Relaxed point defects in Hf4TaN4 (I4/m)

Each is one defect in a periodic cell, named by the atoms that it adds and removes. Nearby atoms may have rearranged, and its site needn't be the most stable one. Unless it was free, the lattice is the bulk crystal's, which may come from another functional.

Cu in place of one Hf atom (CuHf31N32Ta8), relaxed in r2SCAN:
72
Lattice="-7.0222 7.0222 0 7.0222 0 9.1239 14.0445 14.0445 18.2479" pbc="T T T"
Hf -4.941 7.753 2.237
N -1.389 4.191 2.272
Hf 1.421 2.819 4.589
N 0.689 4.912 4.562
N -2.114 6.331 4.559
Hf -2.816 8.433 4.564
N 4.194 1.396 6.846
Ta 3.515 3.501 6.852
Hf 0.694 4.933 6.851
N 2.817 5.631 6.853
Hf 2.081 7.753 6.889
Hf -0.682 9.121 6.883
N -1.389 11.213 6.854
Ta 7.018 0.035 9.125
N 6.281 2.071 9.125
Hf 5.662 4.165 9.125
Hf 2.833 5.562 9.125
N 4.91 6.317 9.125
N 2.092 7.656 9.125
Hf 4.191 8.407 9.125
Cu 2.074 10.055 9.124
N 0.662 11.963 9.125
Hf 7.733 4.876 11.372
Hf 4.92 6.316 11.405
N 4.187 8.42 11.394
Hf 6.31 9.12 11.408
Ta 3.501 10.536 11.409
N 5.62 11.227 11.41
N 2.813 12.642 11.396
Hf 2.082 14.74 11.407
N 8.42 2.815 11.464
Hf 9.834 5.613 13.693
Ta 7.026 7.032 13.684
N 9.133 7.717 13.693
N 6.338 9.137 13.694
Hf 8.443 9.841 13.662
Hf 5.616 11.228 13.695
N 7.711 11.934 13.688
N 4.909 13.353 13.692
Hf 4.206 15.455 13.686
N 8.42 9.837 15.911
Hf 11.943 6.316 15.97
N 11.209 8.42 15.981
Ta 10.523 10.536 15.965
Hf 7.732 11.898 16.002
N 9.835 12.642 15.978
Hf 9.104 14.74 15.967
Hf 6.31 16.143 15.966
N 5.62 18.25 15.965
Ta 14.02 7.062 18.249
N 13.331 9.148 18.249
Hf 12.615 11.235 18.249
Hf 9.797 12.645 18.249
N 11.916 13.368 18.249
N 9.104 14.733 18.249
Hf 11.192 15.453 18.249
Hf 8.411 16.858 18.249
N 7.702 18.967 18.249
N 15.433 9.85 20.525
Hf 14.738 11.955 20.523
Hf 11.936 13.353 20.529
N 11.216 15.44 20.529
Hf 13.363 16.143 20.492
Ta 10.537 17.546 20.522
N 9.839 19.676 20.522
Hf 16.856 12.635 22.805
Ta 14.048 14.054 22.814
N 16.155 14.739 22.805
N 13.36 16.16 22.805
Hf 12.638 18.251 22.803
Hf 18.958 13.353 25.093
N 15.433 16.872 25.098

Cu in place of one Ta atom (CuHf32N32Ta7), relaxed in r2SCAN:
72
Lattice="-7.0222 7.0222 0 7.0222 0 9.1239 14.0445 14.0445 18.2479" pbc="T T T"
Hf -4.893 7.733 2.241
N -1.389 4.216 2.292
Hf 1.418 2.813 4.542
N 0.692 4.91 4.576
N -2.111 6.336 4.576
Hf -2.812 8.441 4.569
Ta 0.003 7.024 4.677
N -1.388 11.239 6.82
N 4.211 1.388 6.85
Ta 3.515 3.513 6.855
Hf 0.721 4.875 6.88
N 2.818 5.638 6.85
Hf 2.152 7.742 6.88
Hf -0.714 9.173 6.88
N 6.333 2.139 9.089
Hf 5.598 4.248 9.127
Hf 2.806 5.604 9.117
N 4.902 6.352 9.123
N 2.141 7.716 9.089
Hf 4.249 8.452 9.127
Hf 1.423 9.826 9.117
N 0.676 11.923 9.123
N 8.412 2.816 11.388
Hf 7.725 4.924 11.411
Hf 4.926 6.325 11.411
N 4.218 8.417 11.416
Hf 6.327 9.124 11.411
Ta 3.515 10.535 11.389
N 5.639 11.232 11.388
N 2.812 12.654 11.416
Hf 2.104 14.745 11.411
Hf 9.841 5.608 13.693
N 9.14 7.713 13.7
N 6.337 9.139 13.7
Hf 8.442 9.84 13.693
Hf 5.611 11.235 13.666
N 7.714 11.934 13.67
N 4.914 13.358 13.67
Hf 4.215 15.461 13.666
N 11.241 8.416 15.944
N 9.832 12.655 15.944
Hf 11.951 6.323 15.958
N 8.412 9.838 15.974
Ta 10.537 10.535 15.979
Hf 7.727 11.949 15.958
Hf 9.123 14.747 15.958
Hf 6.325 16.144 15.958
N 5.639 18.254 15.974
N 13.376 9.148 18.247
Hf 12.628 11.244 18.241
N 11.91 13.354 18.213
Ta 7.026 14.046 18.245
N 9.149 14.719 18.247
Hf 11.246 15.466 18.241
N 7.718 18.931 18.213
Hf 9.802 12.619 18.251
Hf 8.453 16.823 18.251
Cu 14.049 14.047 18.648
N 15.441 9.832 20.54
Hf 14.757 11.921 20.488
Hf 11.923 13.338 20.488
N 11.234 15.433 20.512
Hf 13.339 16.172 20.488
Ta 10.537 17.558 20.513
N 9.84 19.682 20.512
Ta 14.048 14.046 22.73
Hf 16.859 12.632 22.79
N 16.16 14.735 22.794
N 13.359 16.159 22.794
Hf 12.631 18.253 22.817
Hf 18.921 13.329 25.127
N 15.439 16.853 25.068

Cu in place of one N atom (CuHf32N31Ta8), relaxed in r2SCAN:
72
Lattice="-7.0222 7.0222 0 7.0222 0 9.1239 14.0445 14.0445 18.2479" pbc="T T T"
N -1.412 4.195 2.299
Hf -4.919 7.707 2.296
Hf 1.416 2.788 4.592
N 0.695 4.89 4.61
N -2.108 6.332 4.557
Ta 0.005 7.017 4.564
Hf -2.811 8.433 4.562
N 4.188 1.392 6.84
Ta 3.503 3.497 6.822
Hf 0.692 4.937 6.845
N 2.84 5.613 6.848
Hf 2.103 7.707 6.83
Hf -0.688 9.133 6.839
N -1.413 11.217 6.827
N 6.318 2.079 9.125
Hf 5.483 4.153 9.125
Hf 2.799 5.616 9.125
N 4.873 6.334 9.125
Ta 0.02 7.033 9.125
N 2.134 7.673 9.125
Hf 4.208 8.446 9.125
Hf 1.431 9.72 9.125
Cu 0.659 12.047 9.125
N 8.444 2.794 11.437
Hf 4.961 6.329 11.39
N 4.194 8.426 11.418
Hf 6.323 9.132 11.422
Ta 3.512 10.539 11.397
N 5.621 11.233 11.403
N 2.857 12.651 11.435
Hf 2.067 14.72 11.391
Hf 7.76 4.863 11.54
N 7.717 11.912 13.641
Hf 9.85 5.613 13.702
N 9.149 7.704 13.685
N 6.335 9.129 13.686
Hf 8.438 9.81 13.658
Hf 5.604 11.221 13.676
N 4.914 13.354 13.694
Ta 7.027 14.039 13.686
Hf 4.211 15.455 13.689
Hf 7.76 11.886 15.834
N 8.445 9.817 15.938
N 9.879 12.651 15.94
Hf 11.983 6.329 15.984
N 11.216 8.426 15.956
Ta 10.535 10.539 15.977
Hf 9.09 14.721 15.983
Hf 6.323 16.154 15.952
N 5.621 18.255 15.971
Ta 13.975 7.239 18.249
N 13.325 9.225 18.249
Hf 12.644 11.26 18.249
Hf 9.956 12.676 18.249
N 11.983 13.403 18.249
N 9.166 14.781 18.249
Hf 11.232 15.47 18.249
Hf 8.43 16.875 18.249
N 7.715 18.965 18.249
N 15.448 9.857 20.528
Hf 14.737 11.959 20.529
N 11.21 15.436 20.534
Hf 13.356 16.155 20.535
N 9.863 19.657 20.526
Hf 11.956 13.363 20.552
Ta 10.525 17.542 20.552
Hf 16.872 12.635 22.796
N 16.171 14.726 22.814
N 13.357 16.151 22.813
Hf 12.627 18.243 22.822
Hf 18.978 13.363 25.07
N 15.448 16.88 25.094

Ca in place of one Hf atom (CaHf31N32Ta8), relaxed in r2SCAN:
72
Lattice="-7.0222 7.0222 0 7.0222 0 9.1239 14.0445 14.0445 18.2479" pbc="T T T"
N -1.393 4.196 2.278
Hf -4.922 7.73 2.275
Hf 1.41 2.816 4.591
N 0.689 4.912 4.572
N -2.108 6.336 4.557
Hf -2.814 8.436 4.567
N 4.195 1.398 6.846
Ta 3.52 3.506 6.847
Hf 0.693 4.929 6.849
N 2.822 5.623 6.848
Hf 2.1 7.73 6.849
Hf -0.69 9.118 6.848
N -1.393 11.218 6.846
N 6.287 2.086 9.124
Hf 5.634 4.196 9.124
Hf 2.832 5.566 9.124
N 4.915 6.321 9.124
N 2.135 7.634 9.124
Hf 4.215 8.4 9.124
Ca 1.458 9.837 9.124
N 0.673 12.007 9.124
Hf 7.726 4.907 11.409
Hf 4.925 6.325 11.406
N 4.2 8.422 11.407
Hf 6.32 9.122 11.409
N 5.624 11.227 11.403
N 2.82 12.646 11.406
Hf 2.089 14.74 11.405
N 8.437 2.823 11.48
Ta 3.526 10.541 11.466
Hf 9.842 5.612 13.693
Ta 7.026 7.024 13.685
N 9.133 7.711 13.681
N 6.338 9.133 13.688
Hf 8.433 9.838 13.657
Hf 5.611 11.228 13.69
N 7.711 11.934 13.676
N 4.915 13.358 13.691
Hf 4.208 15.459 13.681
N 8.437 9.845 15.892
Ta 10.549 10.541 15.906
Hf 11.947 6.325 15.966
N 11.222 8.422 15.965
Hf 7.726 11.929 15.963
N 9.842 12.646 15.966
Hf 9.111 14.74 15.967
Hf 6.32 16.144 15.963
N 5.624 18.25 15.969
Ta 14.028 7.056 18.248
N 13.335 9.153 18.248
Hf 12.604 11.228 18.248
Hf 9.812 12.661 18.248
N 11.92 13.359 18.248
Ta 14.038 14.044 18.248
N 9.12 14.74 18.248
Hf 11.214 15.457 18.248
Hf 8.417 16.858 18.248
N 7.707 18.957 18.248
N 15.444 9.85 20.518
Hf 14.738 11.952 20.523
Hf 11.942 13.352 20.53
N 11.218 15.442 20.525
Hf 13.355 16.14 20.523
Ta 10.542 17.55 20.525
N 9.844 19.667 20.524
Hf 16.864 12.634 22.803
Ta 14.049 14.047 22.81
N 16.155 14.733 22.814
N 13.36 16.155 22.808
Hf 12.633 18.25 22.806
Hf 18.964 13.352 25.089
N 15.444 16.872 25.102

Ca in place of one Ta atom (CaHf32N32Ta7), relaxed in r2SCAN:
72
Lattice="-7.0222 7.0222 0 7.0222 0 9.1239 14.0445 14.0445 18.2479" pbc="T T T"
N -1.389 4.232 2.302
Hf -4.843 7.763 2.271
Hf 1.423 2.815 4.546
N 0.69 4.912 4.583
N -2.109 6.338 4.583
Hf -2.81 8.443 4.58
Ta 0.003 7.024 4.656
N 4.202 1.386 6.846
N 2.827 5.64 6.846
N -1.389 11.254 6.824
Ta 3.515 3.513 6.855
Hf 0.742 4.849 6.855
Hf 2.179 7.763 6.855
Hf -0.735 9.2 6.855
N 6.312 2.186 9.125
Hf 5.589 4.252 9.125
Hf 2.834 5.598 9.125
N 4.918 6.374 9.125
Ca 0.004 7.024 9.125
N 2.188 7.738 9.125
Hf 4.253 8.461 9.125
Hf 1.429 9.855 9.125
N 0.654 11.939 9.125
N 8.41 2.826 11.405
Hf 7.726 4.929 11.417
Hf 4.93 6.324 11.417
N 4.233 8.417 11.426
Hf 6.325 9.12 11.417
Ta 3.515 10.535 11.395
N 5.641 11.222 11.405
N 2.796 12.654 11.426
Hf 2.099 14.747 11.417
Hf 9.839 5.605 13.704
N 9.138 7.71 13.707
N 6.339 9.136 13.707
Hf 8.445 9.838 13.704
Hf 5.606 11.233 13.67
N 7.712 11.934 13.667
N 4.914 13.36 13.667
Hf 4.212 15.466 13.67
N 11.256 8.417 15.948
N 9.818 12.654 15.948
Hf 11.952 6.323 15.958
N 8.41 9.848 15.97
Ta 10.537 10.535 15.979
Hf 7.726 11.951 15.958
Hf 9.121 14.747 15.958
Hf 6.325 16.142 15.958
N 5.641 18.245 15.97
N 13.397 9.132 18.249
Hf 12.622 11.216 18.249
Hf 9.798 12.61 18.249
N 11.864 13.332 18.249
Ta 7.026 14.046 18.249
N 9.133 14.697 18.249
Hf 11.217 15.472 18.249
Hf 8.462 16.819 18.249
N 7.74 18.884 18.249
N 15.44 9.817 20.55
Hf 14.786 11.871 20.519
Hf 11.873 13.308 20.519
N 11.224 15.431 20.529
Hf 13.309 16.222 20.519
Ta 10.537 17.558 20.519
N 9.85 19.685 20.529
Ta 14.048 14.046 22.718
Hf 16.861 12.627 22.794
N 16.16 14.733 22.791
N 13.362 16.158 22.791
Hf 12.629 18.255 22.828
Hf 18.895 13.308 25.103
N 15.44 16.839 25.072

Ca in place of one N atom (CaHf32N31Ta8), relaxed in r2SCAN:
72
Lattice="-7.0222 7.0222 0 7.0222 0 9.1239 14.0445 14.0445 18.2479" pbc="T T T"
N -1.346 4.218 2.198
Hf -4.908 7.735 2.295
N -2.078 6.346 4.548
Hf 1.434 2.801 4.579
N 0.729 4.914 4.611
Hf -2.783 8.435 4.558
N 4.193 1.364 6.809
Ta 3.474 3.488 6.78
Hf 0.698 4.954 6.834
N 2.837 5.645 6.824
Hf 2.115 7.735 6.829
Hf -0.674 9.163 6.88
N -1.346 11.241 6.926
N 6.305 2.204 9.124
Hf 4.743 3.9 9.124
Ca 6.818 4.695 9.124
Hf 2.697 5.71 9.124
N 4.951 6.234 9.124
Ta 0.026 7.04 9.124
N 2.149 7.742 9.124
Hf 4.264 8.432 9.124
Hf 1.602 9.763 9.124
N 8.462 2.797 11.433
Hf 5.007 6.324 11.364
N 4.225 8.42 11.418
Hf 6.343 9.146 11.429
Ta 3.541 10.531 11.435
N 5.638 11.237 11.405
N 2.877 12.658 11.448
Hf 2.075 14.719 11.412
Hf 7.846 4.899 11.59
N 7.751 11.936 13.636
Hf 9.89 5.62 13.721
Ta 7.043 7.028 13.692
N 9.169 7.709 13.685
N 6.355 9.131 13.703
Hf 8.456 9.824 13.669
Hf 5.634 11.228 13.696
N 4.944 13.368 13.7
Hf 4.24 15.457 13.69
Hf 7.846 11.921 15.782
N 8.462 9.82 15.939
Ta 10.563 10.531 15.936
N 9.9 12.658 15.924
Hf 6.343 16.169 15.943
Hf 12.029 6.324 16.008
N 11.247 8.42 15.954
Hf 9.097 14.719 15.96
N 5.638 18.26 15.967
N 13.362 9.237 18.248
Hf 12.632 11.244 18.248
Hf 9.813 12.614 18.248
N 11.968 13.325 18.248
Ta 7.062 14.329 18.248
N 9.147 14.762 18.248
Hf 11.201 15.31 18.248
Hf 8.494 16.911 18.248
N 7.696 18.97 18.248
N 15.452 9.864 20.526
Hf 14.742 11.976 20.538
Hf 11.958 13.346 20.547
Hf 13.371 16.186 20.492
N 9.859 19.69 20.548
N 11.215 15.409 20.562
Ta 10.496 17.533 20.591
Hf 16.912 12.642 22.775
Ta 14.065 14.051 22.804
N 16.191 14.731 22.811
N 13.377 16.153 22.793
Hf 12.657 18.25 22.8
Hf 18.98 13.346 25.073
N 15.452 16.887 25.093

Sc in place of one Hf atom (Hf31N32ScTa8), relaxed in r2SCAN:
72
Lattice="-7.0222 7.0222 0 7.0222 0 9.1239 14.0445 14.0445 18.2479" pbc="T T T"
N -1.393 4.201 2.28
Hf -4.922 7.732 2.274
Hf 1.418 2.82 4.571
N 0.693 4.913 4.565
N -2.106 6.337 4.56
Hf -2.814 8.44 4.565
N 4.201 1.399 6.846
Ta 3.518 3.511 6.846
Hf 0.699 4.931 6.846
N 2.825 5.629 6.847
Hf -0.687 9.122 6.849
N -1.393 11.223 6.847
Hf 2.1 7.732 6.853
Ta 7.024 0.003 9.125
N 6.331 2.108 9.125
Hf 5.625 4.202 9.125
Hf 2.825 5.602 9.125
N 4.914 6.337 9.125
N 2.115 7.711 9.125
Hf 4.203 8.436 9.125
Sc 1.388 9.822 9.125
N 0.697 11.93 9.125
N 8.432 2.824 11.409
Hf 7.725 4.912 11.398
Hf 4.929 6.331 11.403
N 4.203 8.425 11.404
Hf 6.33 9.123 11.408
Ta 3.521 10.538 11.43
N 5.629 11.227 11.406
N 2.825 12.646 11.404
Hf 2.095 14.737 11.404
Hf 9.845 5.61 13.69
Ta 7.028 7.026 13.688
N 9.137 7.713 13.686
N 6.339 9.136 13.689
Hf 8.44 9.842 13.68
Hf 5.614 11.229 13.69
N 7.715 11.936 13.685
N 4.916 13.36 13.69
Hf 4.208 15.463 13.686
Ta 10.543 10.538 15.944
Hf 11.951 6.331 15.971
N 11.226 8.425 15.97
N 8.432 9.846 15.965
Hf 7.725 11.935 15.977
N 9.847 12.645 15.97
Hf 9.118 14.737 15.971
Hf 6.33 16.145 15.966
N 5.629 18.249 15.968
Ta 14.042 7.035 18.249
N 13.352 9.142 18.249
Hf 12.627 11.231 18.249
Hf 9.831 12.631 18.249
N 11.929 13.357 18.249
N 9.136 14.733 18.249
Hf 11.228 15.458 18.249
Hf 8.436 16.863 18.249
N 7.715 18.958 18.249
N 15.448 9.848 20.527
Hf 14.743 11.953 20.528
Hf 11.949 13.353 20.531
N 11.223 15.444 20.529
Hf 13.357 16.144 20.525
Ta 10.541 17.555 20.528
N 9.848 19.674 20.527
Hf 16.867 12.632 22.808
Ta 14.051 14.048 22.81
N 16.16 14.735 22.812
N 13.361 16.159 22.809
Hf 12.636 18.251 22.808
Hf 18.972 13.353 25.092
N 15.448 16.87 25.095

Sc in place of one Ta atom (Hf32N32ScTa7), relaxed in r2SCAN:
72
Lattice="-7.0222 7.0222 0 7.0222 0 9.1239 14.0445 14.0445 18.2479" pbc="T T T"
N -1.39 4.216 2.291
Hf -4.886 7.741 2.287
Hf 1.418 2.817 4.559
N 0.691 4.913 4.564
N -2.108 6.336 4.565
Ta 0.003 7.024 4.589
Hf -2.811 8.439 4.568
N 4.205 1.392 6.84
Hf 0.72 4.891 6.839
N 2.824 5.634 6.84
Hf 2.137 7.741 6.839
Hf -0.713 9.157 6.839
N -1.391 11.238 6.836
Ta 3.515 3.513 6.858
N 6.333 2.122 9.125
Hf 5.6 4.224 9.125
Hf 2.815 5.609 9.125
N 4.912 6.354 9.125
Sc 0.003 7.024 9.125
N 2.123 7.716 9.125
Hf 4.226 8.45 9.125
Hf 1.418 9.835 9.125
N 0.673 11.933 9.125
N 8.416 2.823 11.41
Hf 7.726 4.924 11.404
Hf 4.926 6.324 11.404
N 4.217 8.418 11.415
Hf 6.325 9.124 11.404
Ta 3.515 10.535 11.393
N 5.635 11.226 11.41
N 2.812 12.652 11.415
Hf 2.103 14.747 11.404
Hf 9.841 5.609 13.692
N 9.137 7.712 13.688
N 6.338 9.135 13.688
Hf 8.44 9.839 13.692
Hf 5.611 11.231 13.683
N 7.713 11.935 13.686
N 4.915 13.359 13.686
Hf 4.211 15.461 13.683
Hf 11.948 6.324 15.971
N 11.239 8.418 15.96
N 8.416 9.845 15.964
Ta 10.537 10.535 15.982
Hf 7.726 11.947 15.971
N 9.834 12.652 15.959
Hf 9.126 14.747 15.971
Hf 6.325 16.146 15.971
N 5.635 18.248 15.964
N 13.378 9.138 18.249
Hf 12.633 11.235 18.249
Hf 9.826 12.621 18.249
N 11.929 13.354 18.249
Ta 7.026 14.046 18.249
N 9.139 14.716 18.249
Hf 11.237 15.461 18.249
Hf 8.451 16.846 18.249
N 7.718 18.949 18.249
N 15.442 9.832 20.539
Hf 14.765 11.913 20.535
Hf 11.915 13.33 20.535
N 11.227 15.437 20.534
Hf 13.331 16.18 20.535
Ta 10.537 17.558 20.517
N 9.846 19.678 20.534
Hf 16.863 12.631 22.807
Ta 14.048 14.046 22.785
N 16.159 14.734 22.81
N 13.36 16.157 22.81
Hf 12.633 18.254 22.816
Hf 18.937 13.33 25.087
N 15.442 16.855 25.083

Sc in place of one N atom (Hf32N31ScTa8), relaxed in r2SCAN:
72
Lattice="-7.0222 7.0222 0 7.0222 0 9.1239 14.0445 14.0445 18.2479" pbc="T T T"
N -1.46 4.161 2.329
Hf -4.919 7.703 2.288
N -2.12 6.322 4.537
Hf 1.418 2.749 4.608
Ta -0.009 7.026 4.575
Hf -2.822 8.432 4.556
N 0.67 4.877 4.666
N 4.197 1.387 6.837
N 2.83 5.61 6.844
Hf 2.085 7.71 6.826
Hf -0.683 9.144 6.84
N -1.418 11.221 6.824
Ta 3.507 3.473 6.853
Hf 0.712 4.902 6.853
N 6.315 2.091 9.131
Hf 5.634 4.209 9.121
Hf 2.822 5.591 9.118
N 4.82 6.354 9.102
Ta 0.03 7.048 9.12
N 2.113 7.685 9.121
Hf 4.147 8.49 9.124
Hf 1.404 9.797 9.121
Sc 1.089 12.595 9.534
N 2.761 12.643 11.348
Hf 4.982 6.337 11.384
N 4.177 8.433 11.41
Hf 6.293 9.159 11.422
Ta 3.461 10.559 11.385
N 5.624 11.244 11.407
Hf 2.06 14.725 11.391
N 8.425 2.738 11.46
Hf 7.675 4.763 11.706
Hf 9.837 5.596 13.707
N 9.127 7.691 13.676
N 6.327 9.134 13.687
Hf 8.429 9.824 13.662
Hf 5.601 11.223 13.679
N 7.706 11.912 13.671
N 4.902 13.341 13.676
Ta 7.021 14.015 13.679
Hf 4.183 15.439 13.67
N 11.191 8.419 15.941
N 8.445 9.819 15.929
Ta 10.548 10.503 15.918
Hf 7.747 11.899 15.93
N 9.927 12.637 15.867
Hf 6.309 16.145 15.928
Hf 11.942 6.326 15.955
Hf 9.086 14.689 16.021
N 5.64 18.247 15.958
Ta 13.753 7.3 18.128
Hf 10.22 12.488 18.067
N 13.299 9.269 18.247
Hf 12.707 11.263 18.24
N 12.073 13.431 18.221
Hf 11.219 15.485 18.239
Hf 8.437 16.861 18.248
N 9.13 14.657 18.256
N 7.743 18.977 18.261
N 15.425 9.834 20.52
Hf 14.753 11.941 20.533
Hf 11.918 13.336 20.535
N 11.196 15.421 20.515
Hf 13.336 16.116 20.533
Ta 10.517 17.532 20.524
N 9.876 19.661 20.511
Hf 16.861 12.624 22.794
N 16.163 14.709 22.821
N 13.345 16.124 22.813
Hf 12.595 18.216 22.834
Hf 19.028 13.384 25.029
N 15.445 16.851 25.091

Fe in place of one Hf atom (FeHf31N32Ta8, net moment 3.3 μB), relaxed in r2SCAN:
72
Lattice="-7.0222 7.0222 0 7.0222 0 9.1239 14.0445 14.0445 18.2479" pbc="T T T"
Hf -4.938 7.741 2.249
N -1.388 4.196 2.275
Hf 1.424 2.821 4.574
N 0.694 4.911 4.559
N -2.112 6.331 4.56
Hf -2.815 8.434 4.563
N 4.203 1.394 6.844
Hf 0.698 4.929 6.848
N 2.821 5.632 6.848
Ta 3.519 3.503 6.855
Hf 2.084 7.741 6.877
Hf -0.683 9.123 6.879
N -1.388 11.218 6.851
Ta 7.019 0.02 9.125
N 6.309 2.081 9.125
Hf 5.645 4.166 9.125
Hf 2.838 5.577 9.125
N 4.913 6.332 9.125
N 2.089 7.693 9.125
Hf 4.17 8.446 9.125
Fe 1.781 9.994 9.125
N 0.68 11.944 9.125
N 8.423 2.82 11.414
Hf 7.726 4.894 11.381
Hf 4.924 6.321 11.402
N 4.19 8.421 11.395
Hf 6.317 9.119 11.407
Ta 3.496 10.533 11.374
N 5.624 11.224 11.411
N 2.817 12.646 11.397
Hf 2.092 14.743 11.408
Hf 9.84 5.612 13.69
Ta 7.026 7.033 13.685
N 9.138 7.716 13.694
N 6.339 9.139 13.694
Hf 8.446 9.843 13.676
Hf 5.618 11.227 13.691
N 7.716 11.933 13.691
N 4.91 13.353 13.69
Hf 4.208 15.457 13.688
Hf 11.946 6.321 15.972
N 11.212 8.421 15.979
N 8.423 9.842 15.96
Ta 10.518 10.533 16
Hf 7.726 11.916 15.993
N 9.839 12.646 15.977
Hf 9.114 14.744 15.966
Hf 6.317 16.141 15.967
N 5.624 18.247 15.963
Ta 14.027 7.051 18.249
N 13.347 9.138 18.249
Hf 12.626 11.23 18.249
Hf 9.821 12.609 18.249
N 11.928 13.368 18.249
N 9.108 14.721 18.249
Hf 11.194 15.449 18.249
Hf 8.426 16.867 18.249
N 7.715 18.971 18.249
N 15.436 9.847 20.53
Hf 14.742 11.951 20.526
Hf 11.945 13.353 20.528
N 11.225 15.439 20.53
Hf 13.362 16.146 20.496
Ta 10.541 17.548 20.52
N 9.843 19.676 20.526
Hf 16.862 12.634 22.809
Ta 14.048 14.055 22.813
N 16.16 14.738 22.804
N 13.361 16.161 22.804
Hf 12.64 18.249 22.807
Hf 18.968 13.353 25.094
N 15.436 16.869 25.092

Fe in place of one Ta atom (FeHf32N32Ta7, net moment 2.7 μB), relaxed in r2SCAN:
72
Lattice="-7.0222 7.0222 0 7.0222 0 9.1239 14.0445 14.0445 18.2479" pbc="T T T"
N -1.39 4.206 2.29
Hf -4.908 7.724 2.252
Hf 1.418 2.818 4.555
N 0.692 4.911 4.573
N -2.11 6.335 4.573
Ta 0.003 7.024 4.617
Hf -2.812 8.439 4.571
N -1.39 11.228 6.837
N 4.211 1.393 6.855
Ta 3.515 3.513 6.852
Hf 0.703 4.914 6.875
N 2.818 5.633 6.854
Hf 2.114 7.724 6.875
Hf -0.696 9.135 6.875
N 6.339 2.12 9.125
Hf 5.606 4.23 9.125
Hf 2.81 5.607 9.125
N 4.904 6.341 9.125
Fe 0.003 7.024 9.126
N 2.121 7.711 9.125
Hf 4.232 8.444 9.125
Hf 1.421 9.83 9.125
N 0.687 11.924 9.125
N 8.417 2.817 11.396
Hf 7.721 4.927 11.411
Hf 4.929 6.329 11.411
N 4.207 8.418 11.413
Hf 6.33 9.121 11.411
Ta 3.515 10.535 11.399
N 5.634 11.231 11.396
N 2.822 12.652 11.413
Hf 2.1 14.742 11.411
Hf 9.842 5.609 13.695
N 9.139 7.713 13.697
N 6.337 9.138 13.697
Hf 8.44 9.84 13.695
Hf 5.611 11.23 13.679
N 7.714 11.933 13.677
N 4.912 13.358 13.677
Hf 4.21 15.461 13.679
Hf 11.951 6.328 15.963
N 11.229 8.418 15.961
N 8.417 9.839 15.978
Ta 10.537 10.535 15.976
Hf 7.721 11.949 15.963
N 9.844 12.653 15.961
Hf 9.123 14.742 15.963
Hf 6.33 16.143 15.963
N 5.635 18.254 15.978
N 13.365 9.146 18.249
Hf 12.63 11.24 18.249
Hf 9.82 12.626 18.249
N 11.931 13.36 18.249
Ta 7.026 14.046 18.249
N 9.148 14.729 18.249
Hf 11.242 15.464 18.249
Hf 8.446 16.841 18.249
N 7.713 18.951 18.249
N 15.442 9.843 20.537
Hf 14.748 11.936 20.499
Hf 11.937 13.347 20.499
N 11.233 15.438 20.52
Hf 13.348 16.157 20.499
Ta 10.537 17.558 20.523
N 9.841 19.677 20.52
Hf 16.864 12.631 22.803
Ta 14.048 14.046 22.757
N 16.161 14.735 22.801
N 13.359 16.16 22.801
Hf 12.633 18.253 22.819
Hf 18.96 13.347 25.123
N 15.442 16.865 25.085

Fe in place of one N atom (FeHf32N31Ta8), relaxed in r2SCAN:
72
Lattice="-7.0222 7.0222 0 7.0222 0 9.1239 14.0445 14.0445 18.2479" pbc="T T T"
N -1.427 4.182 2.315
Hf -4.917 7.709 2.293
Hf 1.422 2.797 4.592
N 0.698 4.886 4.607
N -2.105 6.334 4.55
Ta 0.01 7.001 4.557
Hf -2.815 8.429 4.562
N 4.193 1.392 6.846
Ta 3.504 3.502 6.825
Hf 2.105 7.709 6.833
Hf -0.691 9.117 6.832
N -1.427 11.204 6.811
Hf 0.695 4.937 6.851
N 2.843 5.617 6.855
N 6.322 2.059 9.125
Hf 5.559 4.149 9.125
Hf 2.807 5.616 9.125
N 4.864 6.35 9.125
Ta 0.019 7.022 9.125
N 2.113 7.694 9.125
Hf 4.192 8.46 9.125
Hf 1.419 9.804 9.125
Fe 0.645 12.081 9.126
Hf 4.958 6.322 11.381
N 4.195 8.425 11.413
Hf 6.323 9.134 11.421
Ta 3.521 10.535 11.431
N 5.625 11.235 11.402
N 2.86 12.655 11.45
Hf 2.083 14.726 11.394
N 8.442 2.781 11.454
Hf 7.768 4.868 11.491
N 7.72 11.908 13.643
Hf 9.855 5.606 13.706
N 9.144 7.7 13.683
N 6.34 9.122 13.685
Hf 8.444 9.819 13.658
Hf 5.612 11.222 13.677
N 4.918 13.356 13.7
Ta 7.032 14.023 13.694
Hf 4.207 15.451 13.688
N 8.442 9.804 15.92
Ta 10.543 10.535 15.943
Hf 7.768 11.89 15.884
N 9.882 12.655 15.925
Hf 11.98 6.322 15.994
N 11.218 8.425 15.961
Hf 9.105 14.726 15.981
Hf 6.323 16.157 15.953
N 5.624 18.257 15.972
Ta 13.983 7.237 18.249
N 13.31 9.241 18.249
Hf 12.633 11.273 18.249
Hf 9.887 12.63 18.249
N 11.95 13.402 18.249
N 9.165 14.797 18.249
Hf 11.227 15.45 18.249
Hf 8.424 16.886 18.249
N 7.715 18.969 18.249
N 15.448 9.856 20.525
Hf 14.74 11.959 20.524
Hf 11.957 13.355 20.55
N 11.215 15.436 20.528
Hf 13.354 16.14 20.543
Ta 10.526 17.546 20.549
N 9.865 19.661 20.519
Hf 16.877 12.628 22.793
N 16.166 14.722 22.815
N 13.362 16.144 22.813
Hf 12.634 18.245 22.821
Hf 18.98 13.355 25.072
N 15.448 16.879 25.098
